Relaxed point defects in LiAlMo2N4 (Pnnm)

Each is one defect in a periodic cell, named by the atoms that it adds and removes. Nearby atoms may have rearranged, and its site needn't be the most stable one. Unless it was free, the lattice is the bulk crystal's, which may come from another functional.

One interstitial H atom (Al8HLi8Mo16N32), relaxed in r2SCAN with the lattice free:
65
Lattice="-4.9543 -0.0093 -5.7305 0 0 -11.4609 9.8897 -10.1733 5.7305" pbc="T T T"
Li -4.935 -0.018 -17.169
Li -4.935 -0.018 -14.357
Mo -0.782 -2.501 -12.899
Al -2.488 -0.008 -12.895
Mo 3.235 -7.583 -11.462
N 1.51 -6.395 -11.464
N -1.692 -1.205 -11.467
N 4.01 -8.897 -10.032
N 4.154 -6.288 -10.032
Li 2.46 -5.11 -10.032
N 0.774 -3.911 -10.032
Mo -0.785 -2.5 -10.032
N 0.94 -1.298 -10.032
H -4.579 -0.374 -10.032
N 6.63 -8.994 -8.6
Mo 3.235 -7.583 -8.603
N 1.51 -6.395 -8.601
N 3.409 -3.819 -8.594
Mo 1.691 -2.614 -8.6
N -1.692 -1.205 -8.598
N 3.983 -8.899 -7.185
Mo 5.715 -7.699 -7.171
N 4.152 -6.292 -7.166
Li 2.465 -5.105 -7.167
N 0.78 -3.908 -7.164
Mo -0.782 -2.501 -7.166
N 0.94 -1.294 -7.176
Al -2.488 -0.008 -7.17
N 6.627 -9.004 -5.729
Mo 3.239 -7.592 -5.733
N 1.517 -6.391 -5.733
Al 4.94 -5.103 -5.733
N 3.414 -3.806 -5.735
Mo 1.693 -2.601 -5.747
N -1.695 -1.212 -5.733
Al 7.514 -10.155 -4.302
N 4.008 -8.935 -4.302
Mo 5.713 -7.711 -4.302
N 4.152 -6.3 -4.302
Li 2.462 -5.098 -4.302
N 0.777 -3.897 -4.302
Mo -0.815 -2.528 -4.302
N 0.91 -1.242 -4.302
Al -2.473 -0.014 -4.302
N 6.627 -9.004 -2.875
Mo 3.239 -7.592 -2.871
N 1.517 -6.391 -2.871
Al 4.94 -5.103 -2.871
N 3.414 -3.806 -2.869
Mo 1.693 -2.601 -2.857
N -1.695 -1.212 -2.871
N 3.983 -8.899 -1.419
Mo 5.715 -7.699 -1.433
N 4.152 -6.292 -1.438
Li 2.465 -5.105 -1.437
N 0.78 -3.908 -1.44
N 0.94 -1.294 -1.428
Li 9.836 -10.128 -0.264
N 6.63 -8.994 -0.004
Al 4.945 -5.098 -0.003
N 3.409 -3.819 -0.01
Mo 1.691 -2.614 -0.004
Mo 5.719 -7.7 1.428
Al 4.945 -5.098 2.86
Li 9.836 -10.128 3.121
